Relaxed structures: Pnma Cr3C(001) on Fm-3m HoS(100)

3 cells of Cr3C(001) on 7 of HoS(100), with [1-10] along [01-3]; the film is strained by +3.8% and −1.6% in the plane and −0.7% along its normal. The learned potential PET-MAD placed the film on the substrate, for up to three pairs of terminations. DFT then relaxed up to 6 Å on each side of the interface, with the rest of the substrate held and the rest of the film rigid, and the same atoms of each slab alone.

The interface (36 C, 108 Cr, 35 Ho and 35 S atoms), relaxed in r2SCAN+rVV10:
214
Lattice="3.8588 7.7177 0 -11.5765 3.8588 0 0 0 40.32" pbc="T T F"
S -5.789 1.932 7.372
S -1.93 1.932 7.372
S -9.648 5.791 7.372
S -5.789 5.791 7.372
S -1.93 5.791 7.372
S 1.929 5.791 7.372
S -5.789 9.649 7.372
Ho 0 0.002 7.687
Ho -7.718 3.86 7.687
Ho -3.859 3.86 7.687
Ho 0 3.86 7.687
Ho -7.718 7.719 7.687
Ho -3.859 7.719 7.687
Ho 0 7.719 7.687
Ho -5.788 1.929 10.249
Ho -1.929 1.929 10.249
Ho -9.647 5.788 10.249
Ho -5.788 5.788 10.249
Ho -1.929 5.788 10.249
Ho 1.929 5.788 10.249
Ho -5.788 9.647 10.249
S -0.001 0.001 10.321
S -7.718 3.86 10.321
S -3.86 3.86 10.321
S -0.001 3.86 10.321
S -7.718 7.719 10.321
S -3.86 7.719 10.321
S -0.001 7.719 10.321
Ho 0 0 13.039
S -5.788 1.929 13.039
S -1.929 1.929 13.039
Ho -7.718 3.859 13.039
Ho -3.859 3.859 13.039
Ho 0 3.859 13.039
S -9.647 5.788 13.039
S -5.788 5.788 13.039
S -1.929 5.788 13.039
S 1.929 5.788 13.039
Ho -7.718 7.718 13.039
Ho -3.859 7.718 13.039
Ho 0 7.718 13.039
S -5.788 9.647 13.039
Ho -9.664 5.765 15.697
Ho 1.917 5.795 15.719
S 3.848 7.709 15.748
Ho -1.909 1.937 15.757
S -7.722 3.825 15.848
S -0.005 3.869 15.755
Ho -5.806 5.756 15.827
Ho -1.941 5.795 15.796
S -7.729 7.702 15.811
S 0.001 7.734 15.816
Ho -5.812 9.643 15.808
S -3.862 3.854 15.871
S -3.878 7.717 15.861
Ho -1.923 9.635 15.909
S -9.673 5.729 18.307
S 1.901 5.846 18.341
S -1.855 1.975 18.458
Ho 0.033 3.883 18.509
S -5.891 5.721 18.544
S -1.831 5.938 18.46
S -5.897 9.545 18.511
Ho -7.698 11.567 18.467
Ho -7.883 7.688 18.709
S -5.7 1.92 18.805
Ho -7.825 3.688 18.84
Ho -3.953 7.647 18.849
Ho -3.68 3.971 18.873
Ho 0.17 7.756 19.283
Cr -1.788 6.027 20.9
Cr -6.372 9.657 20.865
Cr -1.078 2.173 20.954
Cr -5.183 3.15 21.024
Cr -2.342 8.724 21.036
Cr 0.082 4.599 21.149
Cr -6.832 4.949 21.053
C -8.502 5.842 21.062
C -3.424 7.065 21.101
C 1.708 8.257 21.14
Cr 3.371 7.297 21.218
Cr -7.441 7.51 21.308
Cr -2.376 3.92 21.744
Cr -9.448 4.289 21.729
Cr -3.576 1.62 21.847
Cr -4.3 5.485 21.802
Cr -9.967 6.83 21.789
Cr -7.531 2.732 21.869
Cr 0.804 6.75 21.924
Cr -4.86 8.057 21.866
Cr -8.815 9.078 22.102
C 0.337 1.306 22.173
C -0.972 7.661 22.167
C -6.031 6.403 22.274
C -4.213 3.497 22.735
C -5.486 9.975 22.668
C 0.847 4.753 22.952
Cr -2.792 7.222 23.126
Cr -1.52 0.839 23.152
Cr -0.419 3.108 23.203
Cr -6.034 4.351 23.212
Cr -0.984 5.621 23.211
Cr -7.902 5.905 23.184
Cr -1.681 9.55 23.219
Cr -7.263 10.805 23.221
Cr -6.739 8.322 23.311
Cr -2.976 2.51 24.009
Cr -8.636 3.713 24
Cr -3.468 4.974 23.983
Cr -4.268 8.957 24.018
Cr -10.536 5.306 24.054
Cr 1.619 6.292 24.08
Cr -5.393 6.548 24.134
Cr -9.402 7.614 24.057
Cr -0.284 7.876 24.074
C -6.82 2.849 24.407
C -1.677 4.112 24.437
C -8.132 9.3 24.386
C -8.733 5.731 25.029
C -3.592 7.028 24.995
C 1.538 8.323 25.006
Cr -1.041 2.224 25.428
Cr -5.042 3.277 25.412
Cr 0.121 4.581 25.385
Cr -6.951 4.864 25.438
Cr -1.818 6.164 25.439
Cr -7.483 7.365 25.441
Cr 3.341 7.469 25.416
Cr -2.333 8.657 25.424
Cr -6.334 9.731 25.42
Cr -3.588 1.592 26.236
Cr -7.649 2.638 26.248
Cr -2.504 3.924 26.248
Cr -9.503 4.241 26.24
Cr -4.358 5.527 26.24
Cr -10.019 6.737 26.236
Cr 0.787 6.814 26.24
Cr -4.874 8.024 26.236
Cr -8.936 9.069 26.248
C 0.271 1.245 26.617
C -6.16 6.39 26.617
C -1.015 7.677 26.617
C -4.255 3.486 27.263
C 0.89 4.772 27.263
C -5.542 9.918 27.263
Cr -1.478 0.804 27.639
Cr -5.546 1.85 27.644
Cr -0.401 3.137 27.644
Cr -6.061 4.35 27.644
Cr -0.916 5.636 27.644
Cr -7.909 5.95 27.639
Cr -2.764 7.236 27.639
Cr -6.832 8.282 27.644
Cr -7.347 10.781 27.644
Cr -2.959 2.513 28.479
Cr -8.622 3.691 28.488
Cr -3.477 4.977 28.488
Cr -10.5 5.312 28.46
Cr 1.668 6.264 28.488
Cr -5.354 6.599 28.46
Cr -9.39 7.658 28.479
Cr -0.209 7.885 28.46
Cr -4.245 8.944 28.479
C -6.817 2.847 28.876
C -1.672 4.133 28.876
C -8.103 9.279 28.876
C -8.74 5.734 29.473
C -3.595 7.02 29.473
C 1.551 8.307 29.473
Cr -1.004 2.214 29.862
Cr -5.042 3.277 29.859
Cr 0.103 4.564 29.859
Cr -6.923 4.894 29.88
Cr -1.778 6.18 29.88
Cr -7.435 7.359 29.862
Cr 3.367 7.466 29.88
Cr -2.29 8.645 29.862
Cr -6.328 9.709 29.859
Cr -3.583 1.593 30.697
Cr -7.624 2.632 30.745
Cr -2.479 3.918 30.745
Cr -9.505 4.245 30.696
Cr -4.36 5.531 30.696
Cr -10.014 6.739 30.697
Cr 0.785 6.818 30.696
Cr -4.869 8.025 30.697
Cr -8.911 9.064 30.745
C 0.239 1.225 31.112
C -6.193 6.37 31.112
C -1.048 7.657 31.112
C -4.305 3.459 31.719
C 0.84 4.745 31.719
C -5.591 9.891 31.719
Cr -1.585 0.797 32.025
Cr -8.016 5.942 32.025
Cr -2.871 7.229 32.025
Cr -0.392 3.082 32.086
Cr -6.08 4.364 32.103
Cr -0.935 5.651 32.103
Cr -6.824 8.227 32.086
Cr -1.679 9.513 32.086
Cr -7.366 10.796 32.103
Cr -8.642 3.795 32.743
Cr -3.497 5.082 32.743
Cr 1.648 6.368 32.743
Cr -2.905 2.44 32.759
C -6.988 2.81 32.813
C -1.843 4.096 32.813
Cr -9.337 7.585 32.759
Cr -4.192 8.872 32.759
C -8.274 9.241 32.813
Cr -10.421 5.327 32.858
Cr -5.276 6.613 32.858
Cr -0.13 7.9 32.858

The strained slab of Pnma Cr3C(001) alone (36 C and 108 Cr atoms), relaxed in r2SCAN+rVV10:
144
Lattice="3.8588 7.7177 0 -11.5765 3.8588 0 0 0 25.6" pbc="T T F"
Cr -5.051 3.261 6.91
Cr 0.094 4.547 6.91
C -8.528 5.773 6.914
C -3.383 7.059 6.914
C 1.762 8.346 6.914
Cr -6.337 9.692 6.91
Cr -1.033 2.286 7.001
Cr -6.893 4.768 7.023
Cr -1.748 6.054 7.023
Cr 3.397 7.34 7.023
Cr -7.465 7.431 7.001
Cr -2.32 8.717 7.001
Cr -9.444 4.221 7.63
Cr -4.299 5.507 7.63
Cr 0.846 6.794 7.63
Cr -3.541 1.626 7.663
Cr -9.972 6.771 7.664
Cr -4.827 8.057 7.664
Cr -7.479 2.667 7.855
Cr -2.334 3.953 7.855
Cr -8.765 9.098 7.855
C 0.377 1.265 8.06
C -6.055 6.41 8.06
C -0.909 7.697 8.06
C -4.234 3.486 8.657
C 0.911 4.772 8.658
C -5.521 9.918 8.658
Cr -1.49 0.808 9.019
Cr -7.921 5.953 9.019
Cr -2.776 7.239 9.019
Cr -0.363 3.1 9.093
Cr -6.039 4.366 9.08
Cr -0.894 5.652 9.08
Cr -6.794 8.245 9.093
Cr -1.649 9.532 9.093
Cr -7.325 10.797 9.08
Cr -2.978 2.484 9.905
Cr -8.642 3.703 9.884
Cr -3.497 4.989 9.884
Cr -10.528 5.287 9.94
Cr 1.648 6.276 9.884
Cr -5.383 6.574 9.94
Cr -9.41 7.629 9.906
Cr -0.238 7.86 9.94
Cr -4.264 8.915 9.905
C -6.826 2.836 10.253
C -1.681 4.122 10.253
C -8.112 9.267 10.253
C -8.723 5.736 10.879
C -3.578 7.023 10.879
C 1.567 8.309 10.879
Cr -1.036 2.218 11.295
Cr -5.031 3.279 11.267
Cr 0.114 4.565 11.267
Cr -6.948 4.876 11.287
Cr -1.802 6.162 11.287
Cr -7.468 7.363 11.294
Cr 3.343 7.448 11.287
Cr -2.323 8.65 11.294
Cr -6.318 9.71 11.267
Cr -3.579 1.583 12.095
Cr -7.641 2.628 12.106
Cr -2.495 3.914 12.106
Cr -9.494 4.232 12.098
Cr -4.349 5.518 12.098
Cr -10.01 6.728 12.095
Cr 0.796 6.804 12.098
Cr -4.865 8.014 12.095
Cr -8.927 9.06 12.106
C 0.28 1.236 12.475
C -6.151 6.381 12.475
C -1.006 7.667 12.475
C -4.247 3.477 13.121
C 0.898 4.763 13.121
C -5.533 9.908 13.121
Cr -1.469 0.795 13.497
Cr -0.392 3.127 13.502
Cr -6.052 4.34 13.502
Cr -0.907 5.627 13.502
Cr -7.901 5.94 13.497
Cr -2.756 7.226 13.497
Cr -6.824 8.272 13.502
Cr -1.679 9.559 13.502
Cr -7.338 10.772 13.502
Cr -2.95 2.503 14.337
Cr -8.613 3.682 14.346
Cr -3.468 4.968 14.346
Cr -10.491 5.303 14.319
Cr 1.677 6.254 14.346
Cr -5.346 6.589 14.319
Cr -9.382 7.648 14.337
Cr -0.201 7.876 14.319
Cr -4.237 8.934 14.337
C -6.808 2.838 14.734
C -1.663 4.124 14.734
C -8.094 9.269 14.734
C -8.731 5.725 15.331
C -3.586 7.011 15.331
C 1.559 8.297 15.331
Cr -0.995 2.204 15.72
Cr -5.033 3.268 15.717
Cr 0.112 4.554 15.717
Cr -6.915 4.884 15.738
Cr -1.769 6.17 15.738
Cr -7.426 7.349 15.72
Cr 3.376 7.457 15.738
Cr -2.281 8.636 15.72
Cr -6.319 9.699 15.717
Cr -3.574 1.584 16.555
Cr -7.616 2.623 16.603
Cr -2.47 3.909 16.603
Cr -9.497 4.236 16.554
Cr -4.351 5.522 16.554
Cr -10.006 6.729 16.555
Cr 0.794 6.808 16.554
Cr -4.861 8.015 16.555
Cr -8.902 9.054 16.603
C 0.248 1.216 16.97
C -6.184 6.361 16.97
C -1.039 7.647 16.97
C -4.296 3.45 17.577
C 0.849 4.736 17.577
C -5.583 9.881 17.577
Cr -1.576 0.788 17.883
Cr -0.384 3.072 17.944
Cr -8.008 5.933 17.883
Cr -2.862 7.219 17.883
Cr -6.815 8.218 17.944
Cr -1.67 9.504 17.944
Cr -6.071 4.355 17.961
Cr -0.926 5.641 17.961
Cr -7.358 10.786 17.961
Cr -2.897 2.431 18.617
Cr -8.633 3.786 18.602
Cr -3.488 5.072 18.602
Cr 1.657 6.359 18.602
Cr -9.328 7.576 18.617
Cr -4.183 8.862 18.617
C -6.979 2.8 18.671
C -1.834 4.087 18.671
Cr -10.412 5.318 18.716
Cr -5.267 6.604 18.716
Cr -0.122 7.89 18.716
C -8.266 9.232 18.671

The interface (36 C, 108 Cr, 35 Ho and 35 S atoms), relaxed in r2SCAN+rVV10:
214
Lattice="3.8588 7.7177 0 -11.5765 3.8588 0 0 0 40.32" pbc="T T F"
S -5.789 1.932 7.166
S -1.93 1.932 7.166
S -9.648 5.791 7.166
S -5.789 5.791 7.166
S -1.93 5.791 7.166
S 1.929 5.791 7.166
S -5.789 9.649 7.166
Ho 0 0.002 7.481
Ho -7.718 3.86 7.481
Ho -3.859 3.86 7.481
Ho 0 3.86 7.481
Ho -7.718 7.719 7.481
Ho -3.859 7.719 7.481
Ho 0 7.719 7.481
Ho -5.788 1.929 10.043
Ho -1.929 1.929 10.043
Ho -9.647 5.788 10.043
Ho -5.788 5.788 10.043
Ho -1.929 5.788 10.043
Ho 1.929 5.788 10.043
Ho -5.788 9.647 10.043
S -0.001 0.001 10.115
S -7.718 3.86 10.115
S -3.86 3.86 10.115
S -0.001 3.86 10.115
S -7.718 7.719 10.115
S -3.86 7.719 10.115
S -0.001 7.719 10.115
Ho 0 0 12.832
S -5.788 1.929 12.832
S -1.929 1.929 12.832
Ho -7.718 3.859 12.832
Ho -3.859 3.859 12.832
Ho 0 3.859 12.832
S -9.647 5.788 12.832
S -5.788 5.788 12.832
S -1.929 5.788 12.832
S 1.929 5.788 12.832
Ho -7.718 7.718 12.832
Ho -3.859 7.718 12.832
Ho 0 7.718 12.832
S -5.788 9.647 12.832
S -0.007 0.007 15.491
S -7.739 3.849 15.532
S -7.734 7.702 15.543
Ho -5.807 9.64 15.538
Ho -1.937 9.631 15.546
S -3.855 3.857 15.619
S -0.001 3.888 15.643
Ho -9.674 5.783 15.572
Ho -5.8 5.761 15.563
Ho 1.937 5.805 15.561
S -3.88 7.694 15.617
S 0.011 7.731 15.639
Ho -1.911 1.943 15.651
Ho -1.935 5.801 15.67
S -2.052 9.573 18.145
S -5.932 5.721 18.208
S -9.671 5.8 18.2
S 1.986 5.852 18.185
S -5.81 9.538 18.232
Ho -7.588 11.513 18.155
Ho -7.831 3.797 18.273
Ho -7.768 7.707 18.304
S -1.733 2.025 18.428
Ho -3.989 3.789 18.467
S -1.896 5.907 18.479
Ho -4.009 7.572 18.618
Ho 0.222 7.874 18.637
Ho 0.106 3.979 18.827
Cr -2.585 9.451 20.35
Cr -0.739 1.002 20.526
Cr -9.563 5.339 20.482
Cr -6.557 5.926 20.451
Cr 2.446 6.112 20.46
Cr -2.312 2.75 20.624
Cr -2.587 5.173 20.66
Cr -1.592 7.358 20.668
Cr -8.917 7.693 20.906
Cr -7.752 3.967 21.016
Cr -4.769 4.503 21.335
Cr -6.042 8.255 21.271
Cr -6.429 10.849 21.266
Cr -4.399 1.94 21.433
Cr 0.248 5.727 21.395
Cr 0.493 3.177 21.509
Cr -3.893 7.141 21.647
Cr 1.209 8.025 21.55
C -7.744 9.251 21.739
C -1.266 4.148 21.797
C -6.265 2.845 21.921
C -10.939 5.001 22.018
C -5.69 6.324 22.212
C -0.608 7.591 22.387
Cr -4.304 9.922 22.596
Cr -7.466 7.205 22.726
Cr 3.256 7.237 22.677
Cr -1.174 2.041 22.753
Cr -3.004 3.686 22.842
Cr -6.88 4.738 22.843
Cr 2.107 4.907 22.82
Cr -1.84 5.959 22.81
Cr -2.351 8.566 22.819
Cr -9.607 4.101 23.346
Cr -10.099 6.384 23.421
Cr -3.686 1.389 23.631
Cr -4.453 5.411 23.56
Cr 0.671 6.616 23.615
Cr -5.037 7.846 23.618
Cr -6.898 9.438 23.57
Cr -5.569 3.039 23.719
Cr -0.449 4.268 23.672
C -3.172 7 23.945
C 1.983 8.229 23.933
C -8.265 5.679 23.993
C -5.118 9.898 24.493
C -3.761 3.436 24.665
C 1.358 4.722 24.66
Cr -0.098 0.957 24.95
Cr -1.965 2.557 24.99
Cr -7.727 3.766 24.969
Cr -2.526 5.078 25.015
Cr -6.52 6.139 24.991
Cr 2.633 6.378 24.994
Cr -1.401 7.431 24.964
Cr -8.435 7.712 24.964
Cr -3.319 9.015 24.997
Cr -4.562 1.938 25.794
Cr 0.583 3.224 25.794
Cr -5.078 4.434 25.791
Cr -9.14 5.479 25.802
Cr 0.067 5.72 25.791
Cr -3.995 6.765 25.802
Cr 1.151 8.052 25.802
Cr -5.848 8.369 25.794
Cr -6.364 10.865 25.791
C -6.364 2.801 26.171
C -1.219 4.087 26.171
C -7.65 9.232 26.171
C -10.891 5.041 26.817
C -5.746 6.328 26.817
C -0.601 7.614 26.817
Cr -1.12 2.046 27.198
Cr -2.968 3.646 27.193
Cr -7.037 4.692 27.198
Cr 2.177 4.932 27.193
Cr -1.891 5.978 27.198
Cr -7.551 7.191 27.198
Cr 3.254 7.264 27.198
Cr -2.406 8.478 27.198
Cr -4.255 10.078 27.193
Cr -3.692 1.402 28.014
Cr -5.547 3.001 28.02
Cr -9.611 4.047 28.012
Cr -0.402 4.288 28.02
Cr -4.466 5.333 28.012
Cr -10.123 6.547 28.014
Cr 0.679 6.619 28.012
Cr -4.978 7.833 28.014
Cr -6.833 9.433 28.02
C -8.313 5.688 28.419
C -3.168 6.974 28.419
C 1.977 8.26 28.419
C -3.797 3.43 29.02
C 1.348 4.716 29.02
C -5.083 9.861 29.02
Cr -0.085 0.981 29.401
Cr -1.984 2.575 29.41
Cr -7.653 3.783 29.388
Cr -2.507 5.069 29.388
Cr -6.517 6.126 29.401
Cr 2.638 6.355 29.388
Cr -1.372 7.412 29.401
Cr -8.415 7.72 29.41
Cr -3.27 9.007 29.41
Cr -5.051 4.448 30.249
Cr 0.094 5.734 30.249
Cr -6.337 10.879 30.249
Cr -4.525 1.943 30.273
Cr 0.62 3.229 30.273
Cr -9.126 5.473 30.283
Cr -3.981 6.76 30.283
Cr 1.164 8.046 30.283
Cr -5.811 8.374 30.273
C -6.367 2.79 30.538
C -1.222 4.076 30.538
C -7.654 9.221 30.538
C -10.911 5.019 31.29
C -5.766 6.305 31.29
C -0.621 7.591 31.29
Cr -1.122 2.053 31.612
Cr -2.978 3.662 31.629
Cr -7.034 4.657 31.588
Cr 2.167 4.948 31.629
Cr -1.889 5.943 31.588
Cr -7.554 7.198 31.612
Cr 3.256 7.229 31.588
Cr -2.409 8.484 31.612
Cr -4.264 10.094 31.629
Cr -3.649 1.538 32.401
Cr -5.619 3.013 32.356
Cr -9.51 4.009 32.418
Cr -0.474 4.299 32.356
Cr -4.365 5.295 32.418
C -8.467 5.664 32.377
Cr 0.78 6.582 32.418
Cr -10.08 6.683 32.401
C -3.322 6.95 32.377
Cr -4.935 7.969 32.401
C 1.823 8.236 32.377
Cr -6.906 9.444 32.356
C -4.011 3.423 33.189
C 1.134 4.71 33.189
C -5.298 9.855 33.189

The strained slab of Pnma Cr3C(001) alone (36 C and 108 Cr atoms), relaxed in r2SCAN+rVV10:
144
Lattice="3.8588 7.7177 0 -11.5765 3.8588 0 0 0 25.92" pbc="T T F"
Cr -0.206 1.036 6.69
Cr -6.639 6.179 6.689
Cr -1.493 7.467 6.689
Cr -7.896 3.964 6.803
Cr -2.754 5.249 6.805
Cr 2.39 6.533 6.803
Cr -2.477 2.687 6.877
Cr -8.91 7.832 6.875
Cr -3.764 9.12 6.876
Cr -5.084 4.552 7.437
Cr 0.063 5.838 7.437
Cr -6.371 10.982 7.437
Cr -4.727 1.928 7.479
Cr 0.418 3.216 7.479
Cr -6.015 8.36 7.479
Cr -9.09 5.622 7.641
Cr -3.945 6.91 7.642
Cr 1.202 8.196 7.645
C -6.463 2.928 7.848
C -1.317 4.214 7.848
C -7.75 9.359 7.847
C 0.601 1.25 8.437
C -5.831 6.395 8.436
C -0.685 7.681 8.436
Cr -3.129 3.717 8.819
Cr 2.017 5.004 8.819
Cr -4.415 10.149 8.818
Cr -1.221 2.169 8.852
Cr -7.09 4.755 8.854
Cr -1.944 6.041 8.853
Cr -7.653 7.313 8.851
Cr 3.201 7.327 8.854
Cr -2.507 8.6 8.852
Cr -3.814 1.498 9.69
Cr 1.332 2.784 9.689
Cr -5.717 3.085 9.731
Cr -9.728 4.142 9.69
Cr -0.573 4.372 9.732
Cr -4.583 5.428 9.689
Cr 0.562 6.714 9.69
Cr -5.1 7.929 9.69
Cr -7.004 9.517 9.732
C -8.422 5.765 10.03
C -3.278 7.051 10.03
C 1.867 8.338 10.03
C -3.913 3.518 10.682
C 1.233 4.804 10.683
C -5.199 9.949 10.682
Cr -0.213 1.077 11.048
Cr -6.644 6.223 11.048
Cr -1.5 7.509 11.048
Cr -2.114 2.667 11.082
Cr -7.791 3.866 11.09
Cr -2.646 5.153 11.09
Cr 2.499 6.439 11.09
Cr -8.546 7.812 11.082
Cr -3.401 9.098 11.082
Cr -4.675 2.025 11.887
Cr 0.47 3.311 11.887
Cr -5.191 4.521 11.884
Cr -9.253 5.567 11.896
Cr -0.046 5.808 11.884
Cr -4.108 6.853 11.896
Cr 1.037 8.139 11.896
Cr -5.961 8.456 11.887
Cr -6.477 10.953 11.884
C -6.477 2.888 12.265
C -1.332 4.174 12.265
C -7.763 9.319 12.265
C 0.572 1.27 12.911
C -5.859 6.415 12.911
C -0.714 7.701 12.911
Cr -1.233 2.134 13.292
Cr -3.081 3.733 13.287
Cr -7.15 4.779 13.291
Cr 2.064 5.02 13.287
Cr -2.005 6.066 13.291
Cr -7.664 7.279 13.292
Cr 3.141 7.352 13.291
Cr -2.519 8.565 13.292
Cr -4.368 10.165 13.287
Cr -3.805 1.489 14.108
Cr 1.34 2.775 14.108
Cr -5.66 3.089 14.114
Cr -9.724 4.134 14.105
Cr -0.515 4.375 14.114
Cr -4.579 5.42 14.105
Cr 0.566 6.707 14.105
Cr -5.091 7.921 14.108
Cr -6.946 9.52 14.114
C -8.427 5.775 14.513
C -3.282 7.061 14.513
C 1.864 8.348 14.513
C -3.91 3.517 15.114
C 1.235 4.803 15.114
C -5.196 9.948 15.114
Cr -0.199 1.068 15.494
Cr -2.097 2.663 15.503
Cr -7.766 3.87 15.482
Cr -2.621 5.156 15.482
Cr -6.63 6.213 15.494
Cr 2.525 6.443 15.482
Cr -1.485 7.499 15.494
Cr -8.528 7.808 15.503
Cr -3.383 9.094 15.503
Cr -5.164 4.535 16.342
Cr -0.019 5.822 16.342
Cr -6.45 10.967 16.342
Cr -4.638 2.03 16.367
Cr 0.507 3.317 16.367
Cr -9.239 5.561 16.376
Cr -4.094 6.847 16.376
Cr 1.051 8.133 16.376
Cr -5.924 8.462 16.367
C -6.481 2.877 16.632
C -1.335 4.163 16.632
C -7.767 9.309 16.632
C 0.552 1.248 17.384
C -5.879 6.393 17.384
C -0.734 7.679 17.384
Cr -1.235 2.14 17.705
Cr -3.091 3.749 17.722
Cr -7.148 4.744 17.681
Cr 2.054 5.036 17.722
Cr -2.002 6.03 17.681
Cr -7.667 7.285 17.705
Cr 3.143 7.317 17.681
Cr -2.522 8.571 17.705
Cr -4.378 10.181 17.722
Cr -5.732 3.1 18.45
Cr -0.587 4.386 18.45
Cr -7.019 9.532 18.45
Cr -3.762 1.625 18.494
Cr 1.383 2.912 18.494
Cr -9.623 4.097 18.511
Cr -4.478 5.383 18.511
C -8.58 5.751 18.47
Cr 0.667 6.669 18.511
C -3.435 7.037 18.47
Cr -5.048 8.057 18.494
C 1.71 8.324 18.47
C -4.125 3.511 19.282
C 1.02 4.797 19.282
C -5.411 9.942 19.282

The interface (36 C, 108 Cr, 35 Ho and 35 S atoms), relaxed in r2SCAN+rVV10:
214
Lattice="3.8588 7.7177 0 -11.5765 3.8588 0 0 0 40.32" pbc="T T F"
S -5.789 1.932 7.129
S -1.93 1.932 7.129
S -9.648 5.791 7.129
S -5.789 5.791 7.129
S -1.93 5.791 7.129
S 1.929 5.791 7.129
S -5.789 9.649 7.129
Ho 0 0.002 7.443
Ho -7.718 3.86 7.443
Ho -3.859 3.86 7.443
Ho 0 3.86 7.443
Ho -7.718 7.719 7.443
Ho -3.859 7.719 7.443
Ho 0 7.719 7.443
Ho -5.788 1.929 10.006
Ho -1.929 1.929 10.006
Ho -9.647 5.788 10.006
Ho -5.788 5.788 10.006
Ho -1.929 5.788 10.006
Ho 1.929 5.788 10.006
Ho -5.788 9.647 10.006
S -0.001 0.001 10.077
S -7.718 3.86 10.077
S -3.86 3.86 10.077
S -0.001 3.86 10.077
S -7.718 7.719 10.077
S -3.86 7.719 10.077
S -0.001 7.719 10.077
Ho 0 0 12.795
S -5.788 1.929 12.795
S -1.929 1.929 12.795
Ho -7.718 3.859 12.795
Ho -3.859 3.859 12.795
Ho 0 3.859 12.795
S -9.647 5.788 12.795
S -5.788 5.788 12.795
S -1.929 5.788 12.795
S 1.929 5.788 12.795
Ho -7.718 7.718 12.795
Ho -3.859 7.718 12.795
Ho 0 7.718 12.795
S -5.788 9.647 12.795
Ho -5.752 1.938 15.524
Ho -1.905 1.902 15.53
Ho -9.636 5.784 15.539
Ho -1.915 5.8 15.53
Ho 1.938 5.78 15.529
S 0.014 7.709 15.512
Ho -5.778 9.654 15.537
S -7.688 3.864 15.619
S -3.83 3.868 15.554
S -0.002 3.851 15.604
Ho -5.769 5.809 15.56
S -7.706 7.719 15.605
S -3.835 7.737 15.577
S -7.705 11.563 15.623
S -5.587 1.912 18.148
S -2.002 1.754 18.198
S -9.638 5.766 18.21
S -5.683 5.84 18.227
S 1.825 5.786 18.177
S -1.911 5.888 18.191
S -5.731 9.652 18.279
Ho -7.729 7.783 18.559
Ho -7.708 11.543 18.563
Ho -7.562 3.825 18.661
Ho -0.144 3.799 18.666
Ho -3.743 7.779 18.971
Ho -3.706 3.841 19.105
Ho -0.008 7.652 19.345
C -1.777 3.748 20.423
C -3.546 9.968 20.573
Cr -5.587 9.583 20.75
C -7.766 8.821 20.788
Cr -1.359 1.77 21.213
Cr -2.09 5.634 21.229
Cr -5.483 2.707 21.299
C -8.862 5.282 21.325
C -3.765 6.579 21.264
Cr 3.194 6.739 21.324
Cr -7.817 6.935 21.326
C 1.49 7.77 21.303
Cr -7.258 4.244 21.379
Cr -2.661 8.245 21.443
Cr -0.205 4.092 21.451
Cr -9.828 3.735 22.02
Cr -4.696 5.014 21.998
Cr -10.335 6.254 22.033
Cr -5.229 7.593 22.03
Cr -2.732 3.443 22.111
Cr 0.509 6.281 22.072
Cr 0.009 8.863 22.052
Cr -9.141 8.523 22.181
C -0.009 0.782 22.394
C -6.437 5.915 22.411
C -1.251 7.183 22.426
Cr -3.951 9.91 22.476
C -5.9 9.431 22.918
C -4.556 3.001 23.038
C 0.563 4.269 23.251
Cr 2.018 8.023 23.35
Cr -8.279 5.437 23.42
Cr -3.151 6.708 23.368
Cr -0.742 2.594 23.463
Cr -6.345 3.897 23.513
Cr -1.286 5.167 23.456
Cr -7.116 7.767 23.549
Cr -1.913 9.041 23.549
Cr -7.647 10.284 23.519
Cr -3.282 2.012 24.27
Cr -9.01 3.203 24.326
Cr -3.813 4.494 24.251
Cr -10.851 4.802 24.258
Cr 1.351 5.798 24.301
Cr -5.704 6.08 24.278
Cr -9.706 7.122 24.312
Cr -0.575 7.357 24.315
Cr -4.641 8.42 24.307
C -3.307 10.054 24.639
C -2.012 3.633 24.662
C -8.443 8.778 24.673
C 1.227 7.825 25.24
C -9.067 5.236 25.282
C -3.926 6.521 25.253
Cr -0.203 4.084 25.619
Cr -1.366 1.724 25.676
Cr -5.366 2.792 25.656
Cr -7.279 4.386 25.675
Cr -2.141 5.662 25.68
Cr -7.789 6.869 25.683
Cr 3.01 6.966 25.668
Cr -2.676 8.137 25.676
Cr -6.659 9.219 25.687
Cr -2.833 3.423 26.498
Cr -9.831 3.74 26.49
Cr 2.312 4.709 26.498
Cr -4.686 5.027 26.49
Cr -10.348 6.237 26.486
Cr 0.459 6.313 26.49
Cr -5.202 7.523 26.486
Cr -0.057 8.809 26.486
Cr -4.119 9.855 26.498
C -0.057 0.745 26.867
C -6.489 5.89 26.867
C -1.344 7.176 26.867
C -4.584 2.985 27.513
C 0.561 4.272 27.513
C -5.87 9.417 27.513
Cr -0.73 2.636 27.894
Cr -6.389 3.849 27.894
Cr -1.244 5.135 27.894
Cr -8.238 5.449 27.889
Cr -3.093 6.735 27.889
Cr -7.161 7.781 27.894
Cr 2.052 8.021 27.889
Cr -2.016 9.067 27.894
Cr -7.676 10.28 27.894
Cr -3.29 2.006 28.716
Cr -10.83 4.797 28.713
Cr -5.685 6.083 28.713
Cr -9.721 7.151 28.716
Cr -0.54 7.369 28.713
Cr -4.576 8.437 28.716
Cr -8.955 3.197 28.752
Cr -3.81 4.483 28.752
Cr 1.335 5.77 28.752
C -2.001 3.644 29.116
C -8.432 8.79 29.116
C -3.287 10.076 29.116
C -9.083 5.242 29.729
C -3.938 6.528 29.729
C 1.207 7.814 29.729
Cr -1.323 1.711 30.091
Cr -5.364 2.794 30.084
Cr -0.219 4.081 30.084
Cr -7.755 6.856 30.091
Cr -2.61 8.142 30.091
Cr -6.65 9.226 30.084
Cr -7.259 4.393 30.157
Cr -2.114 5.68 30.157
Cr 3.031 6.966 30.157
Cr 1.167 2.387 30.924
Cr -5.264 7.532 30.924
Cr -0.119 8.818 30.924
Cr -2.791 3.378 30.993
Cr -9.838 3.766 30.993
Cr -4.693 5.052 30.993
Cr 0.452 6.338 30.993
Cr -9.222 8.524 30.993
Cr -4.077 9.81 30.993
C -0.092 0.792 31.396
C -6.523 5.937 31.396
C -1.378 7.223 31.396
C -4.585 2.921 31.971
C 0.56 4.208 31.971
C -5.871 9.353 31.971
Cr -0.888 2.705 32.306
Cr -6.342 3.936 32.262
Cr -1.196 5.222 32.262
Cr -8.332 5.538 32.252
Cr -3.187 6.824 32.252
Cr -7.32 7.85 32.306
Cr 1.958 8.111 32.252
Cr -2.175 9.136 32.306
Cr -7.628 10.367 32.262
Cr -8.643 3.302 32.81
Cr -3.498 4.589 32.81
Cr 1.647 5.875 32.81
Cr -3.42 1.737 33.142
Cr -10.709 5.015 33.126
Cr -5.564 6.301 33.126
Cr -9.851 6.883 33.142
Cr -0.419 7.587 33.126
Cr -4.706 8.169 33.142
